Relaxed point defects in Sr2AgZn7 (Amm2)

Each is one defect in a periodic cell, named by the atoms that it adds and removes. Nearby atoms may have rearranged, and its site needn't be the most stable one. Unless it was free, the lattice is the bulk crystal's, which may come from another functional.

One Zn vacancy (Ag6Sr12Zn41), relaxed in r2SCAN+rVV10:
59
Lattice="0 0 -10.3802 0 9.447 5.1901 12.3034 0 0" pbc="T T T"
Zn 9.228 0 -8.683
Sr 3.076 3.141 -7.907
Sr 9.228 3.182 -7.904
Sr 0.058 0 -7.668
Sr 6.093 0 -7.668
Zn 0.001 3.131 -6.675
Zn 6.15 3.131 -6.675
Zn 3.076 6.233 -6.26
Zn 9.228 6.244 -6.295
Zn 9.228 0 -6.212
Zn 3.076 0 -6.106
Zn 1.567 1.814 -5.177
Zn 4.584 1.814 -5.177
Zn 7.721 1.797 -5.181
Zn 10.734 1.797 -5.181
Zn 1.579 4.475 -5.178
Zn 4.573 4.475 -5.178
Zn 7.702 4.497 -5.191
Zn 10.753 4.497 -5.191
Zn 1.761 8.144 -5.204
Zn 4.391 8.144 -5.204
Zn 7.861 8.085 -5.165
Zn 10.595 8.085 -5.165
Ag 0.043 6.377 -4.141
Ag 6.109 6.377 -4.141
Ag 0.01 0 -4.005
Ag 6.142 0 -4.005
Zn 3.076 3.14 -3.592
Zn 9.228 3.157 -3.634
Sr 3.076 0 -2.73
Sr 9.228 0 -2.729
Sr 3.076 6.306 -2.717
Sr 9.228 6.265 -2.714
Sr 6.155 3.139 -2.427
Sr 12.3 3.139 -2.427
Zn 0.001 6.316 -1.485
Zn 6.15 6.316 -1.485
Zn 6.175 0 -1.281
Zn 12.281 0 -1.281
Zn 3.076 3.214 -1.07
Zn 9.228 3.203 -1.104
Zn 1.761 1.303 -0.014
Zn 4.391 1.303 -0.014
Zn 7.861 1.362 0.025
Zn 10.595 1.362 0.025
Zn 7.702 4.95 -0.001
Zn 10.753 4.95 -0.001
Zn 1.579 4.972 0.012
Zn 4.573 4.972 0.012
Zn 1.567 7.633 0.013
Zn 4.584 7.633 0.013
Zn 7.721 7.651 0.009
Zn 10.734 7.651 0.009
Ag 0.043 3.071 1.049
Ag 6.109 3.071 1.049
Zn 3.076 6.307 1.598
Zn 9.228 6.29 1.556
Sr 6.155 6.308 2.763
Sr 12.3 6.308 2.763
